Relaxed surfaces of Cu2SiSe2S (Imm2)

Miller indices refer to the conventional cell with roughly a = 3.8 Å, b = 11.4 Å, c = 5.4 Å. A slab's termination, or an adsorbate's site, needn't be the most stable one. Unless it was free, the lattice is the bulk crystal's, which may come from another functional.

A (100) slab (12 Cu, 6 S, 12 Se and 6 Si atoms), relaxed in r2SCAN+rVV10:
36
Lattice="5.3955 0 0 0 11.3637 0 0 0 23.5613" pbc="T T F"
Se 4.211 1.82 6.66
Se 4.211 9.544 6.66
S 4.041 5.682 7.26
Cu 5.015 3.74 7.728
Cu 5.015 7.624 7.728
Si 4.706 0 7.869
Cu 3.14 1.704 8.766
Cu 3.14 9.66 8.766
Se 1.614 3.702 8.923
Si 2.749 5.682 8.886
Se 1.614 7.662 8.923
S 1.168 0 9.105
Cu 0.009 3.856 10.68
Cu 0.009 7.508 10.68
S 4.029 5.682 10.801
Se 4.089 1.845 10.917
Se 4.089 9.518 10.917
Si 0.014 0 10.979
Se 1.391 3.837 12.645
Si 2.712 5.682 12.582
Se 1.391 7.527 12.645
S 1.331 0 12.76
Cu 2.707 1.826 12.881
Cu 2.707 9.537 12.881
S 3.866 5.682 14.456
Se 4.311 1.98 14.638
Se 4.311 9.384 14.638
Si 0.052 0 14.676
Cu 0.442 3.978 14.796
Cu 0.442 7.386 14.796
Si 2.008 5.682 15.693
Cu 2.317 1.942 15.833
Cu 2.317 9.421 15.833
S 1.343 0 16.302
Se 1.513 3.862 16.902
Se 1.513 7.501 16.902

A (112) slab (10 Cu, 5 S, 10 Se and 5 Si atoms), relaxed in r2SCAN+rVV10 with the first 10 atoms held:
30
Lattice="6.566 0 0 -2.1862 8.1692 0 0 0 24.1311" pbc="T T F"
S 0.019 0.89 10.566
Si 1.097 2.914 10.6
Cu 4.494 1.067 11.378
Se 1.048 7.223 11.421
Cu -1.251 7.624 12.036
Se 4.312 5.473 12.136
S 1.1 3.787 12.72
Si 2.178 5.811 12.753
Cu -0.99 3.964 13.532
Se 4.316 1.951 13.575
Se 5.453 1.189 6.835
Se -0.151 7.737 7.523
Cu 3.478 1.265 8.128
Cu 5.317 3.004 8.184
Si 4.371 8.101 8.382
S 3.366 6.276 8.555
Cu 1.24 6.665 9.081
Se 0.125 4.457 9.287
Cu 4.356 4.743 9.836
Se 3.258 2.611 10.006
Se 1.038 0.294 14.217
Cu 1.971 2.512 14.521
Si 5.447 0.502 14.889
S 2.225 6.612 14.875
Cu 0.03 6.661 15.089
Cu 3.127 4.755 15.73
Si 0.092 2.964 16.039
Se -1.103 4.898 16.026
S 5.499 1.32 16.862
Se 2.153 3.024 16.911

A (010) slab (6 Cu, 3 S, 6 Se and 3 Si atoms), relaxed in r2SCAN+rVV10:
18
Lattice="3.7685 0 0 0 5.3955 0 0 0 29.2755" pbc="T T F"
Se 0 4.153 7.006
Cu 1.884 3.012 7.85
Si 0 5.262 8.926
S 1.884 1.168 9
Cu 1.884 2.667 10.68
Se 0 4.097 10.86
Se 1.884 1.421 12.755
Cu 0 5.38 12.893
Si 1.884 2.651 14.638
S 0 3.954 14.638
Cu 0 5.38 16.382
Se 1.884 1.421 16.52
Se 0 4.097 18.416
Cu 1.884 2.667 18.596
S 1.884 1.168 20.276
Si 0 5.262 20.35
Cu 1.884 3.012 21.425
Se 0 4.153 22.269

A (121) slab (10 Cu, 5 S, 10 Se and 5 Si atoms), relaxed in r2SCAN+rVV10 with the first 10 atoms held:
30
Lattice="6.566 0 0 1.1353 6.4826 0 0 0 27.1482" pbc="T T F"
Si 5.5 2.409 11.649
Se 1.068 3.052 11.936
Cu 0.99 5.358 12.498
Se 3.288 6.003 12.848
Cu 2.331 1.782 13.553
S 4.422 2.605 13.664
Si 4.418 4.789 14.363
Se 6.552 5.432 14.65
Cu 5.339 1.255 15.213
Se 1.072 1.901 15.562
Se 5.798 1.273 7.142
Cu 3.749 0.733 7.868
S 1.183 4.482 8.211
Cu 6.005 3.2 8.49
Si 7.697 6.476 8.843
Se 2.1 0.715 9.367
Cu 2.008 3.081 9.724
Se 4.362 3.618 10.126
Cu 4.591 5.871 10.839
S 5.519 0.268 10.965
S 3.244 4.938 16.35
Cu 0.992 4.064 16.629
Si 2.173 0.569 17.002
Se 4.258 1.363 17.32
Cu 3.728 3.533 18.169
Cu 6.938 6.394 18.332
Se 6.119 4.238 18.591
S 1.182 0.771 18.935
Si 1.444 3.003 18.886
Se 2.85 3.76 20.36

A (121) slab (14 Cu, 7 S, 14 Se and 7 Si atoms), relaxed in r2SCAN+rVV10 with the first 10 atoms held:
42
Lattice="6.566 0 0 1.1353 6.4826 0 0 0 32.5767" pbc="T T F"
Si 4.418 4.789 14.363
Se 6.552 5.432 14.65
Cu 5.339 1.255 15.213
Se 1.072 1.901 15.562
Cu 1.25 4.162 16.267
S 3.341 4.985 16.378
Si 2.202 0.686 17.078
Se 4.335 1.329 17.364
Cu 4.257 3.635 17.927
Se 6.556 4.281 18.276
Se 5.789 1.309 7.139
Cu 3.74 0.79 7.884
S 1.187 4.52 8.228
Cu 6.007 3.235 8.487
Si 6.55 0.035 8.847
Se 2.086 0.761 9.381
Cu 1.989 3.122 9.76
Se 4.352 3.66 10.112
Cu 4.585 5.906 10.836
S 5.512 0.309 10.951
Si 5.494 2.451 11.628
Se 1.055 3.094 11.973
Cu 0.981 5.408 12.476
Se 3.298 6.003 12.855
Cu 2.317 1.786 13.538
S 4.408 2.62 13.679
Cu 5.599 0.068 18.957
S 1.119 0.857 19.089
Si 1.112 3.026 19.764
Se 3.25 3.606 20.156
Cu 3.197 5.95 20.6
Se 4.322 0.191 20.943
S 6.5 3.192 21.741
Cu 4.258 2.291 22.116
Si 6.558 5.315 22.377
Se 2.08 6.099 22.702
Cu 0.417 1.783 23.58
Cu 3.608 4.624 23.72
Se 2.792 2.475 24.059
Si 4.703 1.238 24.306
S 5.563 5.486 24.307
Se 6.117 1.967 25.786

A (011) slab (12 Cu, 6 S, 12 Se and 6 Si atoms), relaxed in r2SCAN+rVV10 with the first 16 atoms held:
36
Lattice="6.566 0 0 -2.1629 7.22 0 0 0 28.762" pbc="T T F"
S -0.019 1.961 11.399
S -1.1 5.571 11.399
Cu 2.072 2.588 11.944
Cu 0.99 6.198 11.944
Se 3.331 0.998 13.179
Se 2.25 4.608 13.179
Cu 5.63 1.687 13.435
Cu 4.549 5.297 13.435
Se 0.068 0.02 14.797
Se -1.014 3.63 14.797
Si 2.201 0.659 15.092
Si 1.12 4.27 15.092
S 2.198 2.625 16.273
S 1.116 6.235 16.273
Cu 4.288 3.252 16.818
Cu 3.207 6.862 16.818
Se 1.006 0.027 8.163
Cu 1.01 2.267 8.23
Se -0.214 4.144 8.152
Cu 2.973 0.926 9.049
Cu 1.919 4.465 9.051
Se 2.277 6.58 9.925
Se 3.398 2.979 9.974
Si -1.007 3.652 10.22
Si -2.13 7.208 10.217
Se 5.58 1.672 18.034
Se 4.443 5.268 18.061
Cu 1.246 2.496 18.343
Cu 0.229 5.781 18.331
Se 2.444 0.715 19.397
Se 1.159 4.273 19.892
Si 4.505 1.416 20.014
Si 3.316 4.829 19.98
Cu 0.772 0.313 20.812
S 4.431 3.293 21.152
S 3.201 6.902 21.227

A (132) slab (12 Cu, 6 S, 12 Se and 6 Si atoms), relaxed in r2SCAN+rVV10 with the first 12 atoms held:
36
Lattice="6.566 0 0 0.0539 9.2691 0 0 0 23.7881" pbc="T T F"
S 5.504 0.799 10.889
Si 5.5 3.092 10.918
Cu 0.99 6.161 10.867
Se 1.068 3.791 11.004
Se 3.288 6.881 11.012
Cu 3.467 9.249 11.023
S 4.422 3.87 12.787
Si 4.418 6.163 12.816
Cu 6.474 9.231 12.765
Se 2.153 0.682 12.91
Cu 2.331 3.05 12.922
Se 6.552 6.862 12.902
S 0.92 4.154 6.908
Se 3.267 6.745 7.012
Se 5.578 0.579 7.074
Cu 5.963 2.807 7.707
Cu 3.625 8.849 7.876
Si 1.515 5.823 8.022
Cu 1.958 3.429 8.797
Si 0.057 0.126 8.979
Cu 4.49 6.267 9.038
Se 2.161 0.921 9.111
Se 4.374 3.834 9.114
S 6.593 7.096 9.073
S 3.291 6.859 14.65
Si 3.363 9.125 14.661
Se 5.411 0.685 14.769
Se 0.944 3.82 14.834
Cu 5.023 3.028 14.937
Cu 0.963 6.279 15.092
Si 2.679 2.756 15.764
Cu 4.779 6.06 16.12
Cu 0.425 8.763 16.165
S 2.299 0.652 16.422
Se 4.148 3.893 16.985
Se 0.122 6.762 17.209

A (150) slab (12 Cu, 6 S, 12 Se and 6 Si atoms), relaxed in r2SCAN+rVV10 with the first 16 atoms held:
36
Lattice="5.3955 0 0 -2.6977 11.0021 0 0 0 27.9471" pbc="T T F"
Si -0.037 3.227 11.477
Se 1.439 10.028 11.809
Cu 2.699 5.738 11.992
S 1.27 1.614 12.45
Cu 0.001 8.491 12.909
Se 4.136 4.201 13.092
Si 5.358 0 13.423
Se 1.439 6.801 13.755
Cu 2.699 2.511 13.938
S -1.428 9.389 14.397
Cu 0.001 5.264 14.855
Se 4.136 0.974 15.038
Si 2.66 7.775 15.37
Se 1.439 3.574 15.701
Cu 0.001 10.286 15.885
S -1.428 6.161 16.343
Se -1.006 5.328 7.734
Cu 2.69 6.698 8.241
S 1.065 8.035 8.565
Cu 3.048 4.287 9.399
Si -0.012 6.427 9.442
Se 4.267 2.263 9.787
Cu 2.385 8.456 10.266
S 1.264 4.81 10.547
Se -1.194 7.387 11.155
Cu 3.055 1.07 11.365
Cu 0.293 1.826 16.866
Se 1.539 8.775 17
Si 2.64 4.629 17.3
Cu 0.403 6.762 17.344
Se -1.255 10.956 17.804
S 3.882 2.954 18.093
Si 2.112 1.776 18.853
Se 1.477 5.491 18.985
Cu 0.38 3.364 19.236
Se 1.523 2.094 20.909

A (150) slab (18 Cu, 9 S, 18 Se and 9 Si atoms), relaxed in r2SCAN+rVV10 with the first 16 atoms held:
54
Lattice="5.3955 0 0 -2.6977 11.0021 0 0 0 33.7857" pbc="T T F"
S -1.428 9.389 14.397
Cu 0.001 5.264 14.855
Se 4.136 0.974 15.038
Si 2.66 7.775 15.37
Se 1.439 3.574 15.701
Cu 0.001 10.286 15.885
S -1.428 6.161 16.343
Cu 0.001 2.037 16.801
Se 1.439 8.749 16.985
Si 2.66 4.548 17.316
Se 1.439 0.347 17.647
Cu 0.001 7.059 17.831
S 3.968 2.934 18.289
Cu 2.699 9.812 18.747
Se 1.439 5.522 18.931
Si 2.66 1.321 19.262
Se -1.019 5.344 7.739
Cu 2.673 6.709 8.241
S 1.054 8.052 8.563
Cu 3.015 4.314 9.395
Si -0.022 6.445 9.445
Se 4.198 2.264 9.768
Cu 2.378 8.46 10.265
S 1.231 4.823 10.551
Se -1.188 7.423 11.162
Cu 2.996 1.125 11.406
Si -0.107 3.229 11.448
Se 1.436 10.078 11.767
Cu 2.698 5.778 11.958
S 1.198 1.64 12.489
Cu 0.04 8.541 12.917
Se 4.118 4.225 13.095
Si 2.647 10.983 13.429
Se 1.438 6.811 13.758
Cu 2.702 2.513 13.918
Se -1.266 8.124 19.565
Cu 0.024 3.808 19.808
S 1.286 10.736 20.215
Cu 2.678 6.612 20.686
Se 1.514 2.309 20.936
Si -0.109 9.179 21.18
Se 4.086 4.898 21.501
Cu 0.014 0.631 21.75
S 1.194 7.538 22.089
Cu 3.06 3.151 22.735
Se -1.185 10.118 22.859
Si -0.113 5.997 23.084
Cu 3.028 8.103 23.104
Se 4.167 1.28 23.687
S 1.144 4.336 23.888
Si -0.611 3.163 24.671
Se -1.273 6.869 24.766
Cu 3.028 4.742 25.038
Se 4.188 3.508 26.722

A (143) slab (32 Cu, 16 S, 32 Se and 16 Si atoms), relaxed in r2SCAN+rVV10 with the first 36 atoms held:
96
Lattice="12.5271 0 0 1.0772 13.0877 0 0 0 25.4146" pbc="T T F"
Se 1.081 4.343 10.699
Si 0.555 6.527 10.721
Se 1.619 10.887 10.699
Si 1.093 13.071 10.721
S 10.28 0.166 11.04
S 10.818 6.71 11.04
Cu 9.664 2.314 11.298
Cu 10.203 8.858 11.298
Se 7.344 2.684 11.647
Cu 6.802 5.035 11.613
Se 7.883 9.228 11.647
Cu 7.34 11.579 11.613
Si 3.417 0.788 12.13
Se 4.482 5.148 12.108
Si 3.956 7.332 12.13
Se 5.021 11.692 12.108
S 1.154 0.971 12.45
S 1.692 7.515 12.45
Cu 0.538 3.119 12.707
Cu 1.077 9.663 12.707
Cu 10.203 5.841 13.022
Cu 10.741 12.385 13.022
Se 10.745 3.489 13.056
Se 11.284 10.033 13.056
Si 6.818 1.594 13.539
Se 7.883 5.953 13.518
Si 7.357 8.137 13.539
Se 8.422 12.497 13.518
S 4.555 1.776 13.859
S 5.093 8.32 13.859
Cu 3.939 3.925 14.117
Cu 4.478 10.469 14.117
Cu 0.538 0.102 14.431
Cu 1.077 6.646 14.431
Se 1.619 4.295 14.465
Se 2.158 10.838 14.465
Se 9.711 6.609 7.187
Se 9.56 0.133 7.291
Se 6.499 2.669 7.35
Cu 11.822 6.91 7.828
Se 6.971 9.393 7.797
S 4.075 5.039 8.004
Cu 8.6 2.106 8.069
S 4.729 11.878 8.111
Cu 9.096 8.644 8.195
Se 0.359 0.901 8.71
Si 5.907 4.315 8.731
Se 1.214 7.563 8.778
Si 6.527 11.238 8.947
Cu 2.596 0.42 9.042
Cu 3.489 6.802 9.078
Se 10.058 3.501 9.209
Se 10.594 10.076 9.241
Si 10.262 12.324 9.222
Si 9.581 5.705 9.264
Cu 12.286 3.027 9.399
Cu 12.816 9.618 9.356
Cu 6.255 1.961 9.642
S 7.353 5.847 9.625
S 8.014 12.675 9.726
Cu 6.851 8.042 9.817
Cu 3.464 4.339 10.092
Cu 4.016 10.911 10.054
Se 3.886 1.933 10.264
Se 4.497 8.491 10.282
Se 10.741 0.224 14.916
Si 10.196 2.405 14.945
Se 11.289 6.783 14.946
Si 10.742 8.969 14.963
S 7.911 2.635 15.243
S 8.458 9.204 15.241
Cu 7.558 4.987 15.775
Cu 8.084 11.538 15.768
Se 5.089 5.191 15.927
Se 5.609 11.759 15.895
Cu 3.867 1.149 16.089
Cu 4.586 7.793 16.105
Se 2.208 7.719 16.153
Si 0.905 3.097 16.254
Se 1.525 0.96 16.389
Si 1.442 9.861 16.353
Cu 10.186 5.363 16.511
Cu 10.68 12.026 16.532
S 11.24 3.363 16.656
S 11.773 9.977 16.689
Cu 7.301 1.12 16.766
Cu 7.707 7.807 16.8
Si 4.047 3.466 16.921
Si 4.549 10.141 17.022
Cu 1.94 5.97 17.502
Se 8.358 5.828 17.794
Se 5.261 1.892 17.895
S 2.648 10.669 17.944
Se 8.85 12.246 17.862
S 2.098 3.907 17.977
Se 5.757 8.569 18.021
